Relaxed crystal structures

MoCrGa8 (Pm-3m), relaxed in r2SCAN:
{"group": "Pm-3m", "cell": {"a": 5.72}, "sites": [["Cr", "1a", 0, 0, 0], ["Mo", "1b", 0.5, 0.5, 0.5], ["Ga", "8g", 0.2449, 0.2449, 0.2449]]}

MoMnGa8 (Pm-3m), relaxed in r2SCAN:
{"group": "Pm-3m", "cell": {"a": 5.687}, "sites": [["Mn", "1a", 0, 0, 0], ["Mo", "1b", 0.5, 0.5, 0.5], ["Ga", "8g", 0.2441, 0.2441, 0.2441]]}

Cr6Ga3CN2 (P63/mcm), relaxed in r2SCAN:
{"group": "P6_3/mcm", "cell": {"a": 5.01, "c": 12.881}, "sites": [["Cr", "12k", 0.3345, 0, 0.0883], ["Ga", "6g", 0.6682, 0, 0.25], ["C", "2b", 0, 0, 0], ["N", "4d", "1/3", "2/3", 0]]}

Cr8Ga4CN3 (P63/mmc), relaxed in r2SCAN:
{"group": "P6_3/mmc", "cell": {"a": 5.796, "c": 12.915}, "sites": [["Cr", "12k", 0.1674, 0.3348, 0.0884], ["Cr", "4f", "1/3", "2/3", 0.5911], ["Ga", "6h", 0.8346, 0.6692, 0.25], ["Ga", "2c", "1/3", "2/3", 0.25], ["C", "2a", 0, 0, 0], ["N", "6g", 0.5, 0, 0]]}

Ti2Mn3Ga (P63/mmc), relaxed in PBEsol:
{"group": "P6_3/mmc", "cell": {"a": 4.724, "c": 7.911}, "sites": [["Ti", "4f", "1/3", "2/3", 0.068], ["Ga", "2a", 0, 0, 0], ["Mn", "6h", 0.8237, 0.6474, 0.25]]}

Cr6Ga2GeCN2 (Cmcm), relaxed in r2SCAN:
{"group": "Cmcm", "cell": {"a": 8.863, "b": 4.998, "c": 12.691}, "sites": [["Cr", "8f", 0, 0.3351, 0.095], ["Cr", "16h", 0.1677, 0.8309, 0.0861], ["Ge", "4c", 0, 0.6742, 0.25], ["Ga", "8g", 0.33, 0.6601, 0.25], ["C", "4a", 0, 0, 0], ["N", "8e", 0.3342, 0, 0]]}

Cr6Ga2GeCN2 (Cmcm), relaxed in r2SCAN:
{"group": "Cmcm", "cell": {"a": 2.971, "b": 14.717, "c": 12.779}, "sites": [["Cr", "8f", 0, 0.1141, 0.0934], ["Cr", "8f", 0, 0.4473, 0.0895], ["Cr", "8f", 0, 0.7834, 0.0883], ["Ga", "4c", 0, 0.2295, 0.25], ["Ge", "4c", 0, 0.5576, 0.25], ["Ga", "4c", 0, 0.8906, 0.25], ["C", "4a", 0, 0, 0], ["N", "8f", 0, 0.3318, 0.0005]]}

Cr6Ga2GeCN2 (R-3m), relaxed in r2SCAN:
{"group": "R-3m", "cell": {"a": 2.915, "c": 58.897}, "sites": [["C", "3a", 0, 0, 0], ["Cr", "6c", 0, 0, 0.687], ["N", "6c", 0, 0, 0.3758], ["Cr", "6c", 0, 0, 0.0606], ["Ga", "6c", 0, 0, 0.7631], ["Cr", "6c", 0, 0, 0.1317], ["Ge", "3b", 0, 0, 0.5]]}

Cr6Ga3CN2 (P6322), relaxed in r2SCAN:
{"group": "P6_322", "cell": {"a": 5.006, "c": 12.89}, "sites": [["Cr", "12i", 0.3333, 0.001, 0.1615], ["Ga", "6g", 0.6664, 0, 0], ["C", "2c", "1/3", "2/3", 0.25], ["N", "2b", 0, 0, 0.25], ["N", "2d", "1/3", "2/3", 0.75]]}

Cr6Ga3CN2 (Cmcm), relaxed in r2SCAN:
{"group": "Cmcm", "cell": {"a": 2.846, "b": 15.152, "c": 12.96}, "sites": [["Cr", "8f", 0, 0.1094, 0.0878], ["Cr", "8f", 0, 0.4438, 0.0897], ["Cr", "8f", 0, 0.7763, 0.0902], ["Ga", "4c", 0, 0.2206, 0.25], ["Ga", "4c", 0, 0.5547, 0.25], ["Ga", "4c", 0, 0.8892, 0.25], ["C", "4a", 0, 0, 0], ["N", "8f", 0, 0.3337, 0.0003]]}
